Relaxed crystal structures

CdGaAlTe4 (Pc), relaxed in r2SCAN+rVV10:
{"group": "Pn", "cell": {"a": 8.663, "b": 7.358, "c": 7.06, "beta": 90.22}, "sites": [["Cd", "2a", 0.25, 0.337, 0], ["Al", "2a", 0.7534, 0.3243, -0.0001], ["Ga", "2a", 0.0009, 0.8232, -0.0003], ["Te", "2a", 0.2393, 0.3325, 0.4015], ["Te", "2a", 0.7654, 0.2998, 0.3729], ["Te", "2a", 0.0132, 0.8543, 0.3719], ["Te", "2a", 0.489, 0.8469, 0.3491]]}

CdGaAlTe4 (C2221), relaxed in r2SCAN+rVV10:
{"group": "C222_1", "cell": {"a": 10.723, "b": 10.142, "c": 8.482}, "sites": [["Ga", "4a", 0.1579, 0, 0], ["Al", "4a", 0.8415, 0, 0], ["Cd", "4b", 0, 0.3383, 0.25], ["Te", "8c", -0.0005, 0.1972, -0.0311], ["Te", "8c", 0.1975, 0.5328, 0.2504]]}
